Relaxed point defects in ZrB2H8F2 (Fmm2)

Each is one defect in a periodic cell, named by the atoms that it adds and removes. Nearby atoms may have rearranged, and its site needn't be the most stable one. Unless it was free, the lattice is the bulk crystal's, which may come from another functional.

One B vacancy (B17F18H72Zr9, net moment 1 μB), relaxed in r2SCAN+rVV10:
116
Lattice="0 7.3099 -7.7659 0 7.3099 7.7659 9.6564 -21.9298 0" pbc="T T T"
H 6.462 -8.756 -6.253
H 3.248 -1.448 -6.252
F 8.409 -14.684 -4.216
F 5.15 -7.279 -4.23
F 7.709 -7.267 -4.224
F 2.001 0.043 -4.224
F 4.561 0.03 -4.23
F 1.303 7.245 -4.215
H 7.419 -9.254 -2.75
H 5.446 -9.246 -2.766
H 2.293 -1.945 -2.751
H 4.266 -1.936 -2.764
H 8.695 -16.622 -2.71
H 8.697 -12.722 -2.739
H 5.438 -5.34 -2.715
H 7.411 -5.332 -2.719
H 2.3 1.978 -2.72
H 4.273 1.97 -2.716
H 1.014 5.307 -2.71
H 1.013 9.207 -2.739
Zr 6.44 -7.293 -2.592
Zr 3.271 0.017 -2.593
Zr 0.027 7.262 -2.593
B 6.426 -9.578 -2.096
B 3.286 -2.267 -2.095
B 0.027 9.53 -2.072
B 6.424 -5.021 -2.048
B 3.286 2.289 -2.049
B 0.026 4.997 -2.04
H 6.418 -10.711 -1.746
H 6.419 -3.893 -1.683
H 3.294 -3.401 -1.745
H 3.291 3.418 -1.684
H 0.027 3.872 -1.664
H 0.028 10.658 -1.716
F 7.754 -14.652 -1.614
F 4.499 -7.309 -1.629
F 8.33 -7.306 -1.622
F 1.38 0.003 -1.624
F 5.211 0.002 -1.629
F 1.956 7.277 -1.613
H 6.421 -8.784 -1.121
H 6.434 -5.831 -1.088
H 3.289 -1.473 -1.121
H 3.277 1.479 -1.088
H 0.027 5.817 -1.087
H 0.027 8.726 -1.106
H 0.029 1.781 -0.303
H 7.465 -16.562 -0.104
H 7.453 -12.673 -0.133
H 8.71 -9.624 -0.082
H 4.218 -9.267 -0.124
H 4.229 -5.364 -0.141
H 5.495 -1.956 -0.125
H 5.481 1.948 -0.141
H 2.248 5.366 -0.105
H 2.257 9.255 -0.132
Zr 0.028 14.156 -0.065
Zr 6.471 -14.616 0.008
Zr 3.24 -7.307 0.008
B 6.463 -12.347 0.529
B 3.248 -5.039 0.53
H 0.028 1.683 0.458
B 6.475 -2.262 0.556
B 3.237 5.046 0.556
B 0.03 11.99 0.632
H 9.327 -18 0.848
H 6.461 -11.217 0.885
F 7.791 -7.385 0.935
F 5.198 -7.315 0.936
H 3.249 -3.909 0.886
H 6.479 -3.388 0.929
F 1.921 -0.074 0.935
F 4.513 -0.004 0.936
H 0.413 3.923 0.871
H 3.234 3.921 0.928
H 0.031 10.849 0.94
F 8.409 -14.609 0.992
F 1.302 7.319 0.992
H 6.459 -13.152 1.497
H 3.252 -5.844 1.497
H 0.029 12.802 1.59
H 5.46 -9.262 2.433
H 7.431 -9.309 2.445
H 5.565 -5.359 2.397
H 7.539 -5.407 2.418
H 2.28 -1.999 2.444
H 4.251 -1.952 2.433
H 2.172 1.903 2.418
H 4.146 1.951 2.397
H 8.697 -12.643 2.532
H 1.012 9.287 2.531
H 8.699 -16.519 2.592
Zr 6.491 -7.34 2.555
Zr 3.22 -0.03 2.555
H 1.012 5.413 2.595
Zr 0.027 7.347 2.628
B 6.434 -9.601 3.11
B 6.552 -5.063 3.075
B 3.277 -2.291 3.109
B 3.159 2.247 3.075
B 0.027 9.594 3.206
B 0.027 5.119 3.275
H 6.574 -3.937 3.444
H 3.136 3.373 3.443
H 6.404 -10.725 3.483
H 3.307 -3.416 3.482
H 0.027 10.712 3.593
H 0.027 4.002 3.67
H 6.522 -5.87 4.038
H 3.189 1.44 4.038
H 6.45 -8.782 4.064
H 3.261 -1.473 4.064
H 0.025 5.972 4.202
H 0.027 8.758 4.151
H 1.005 4.998 7.683
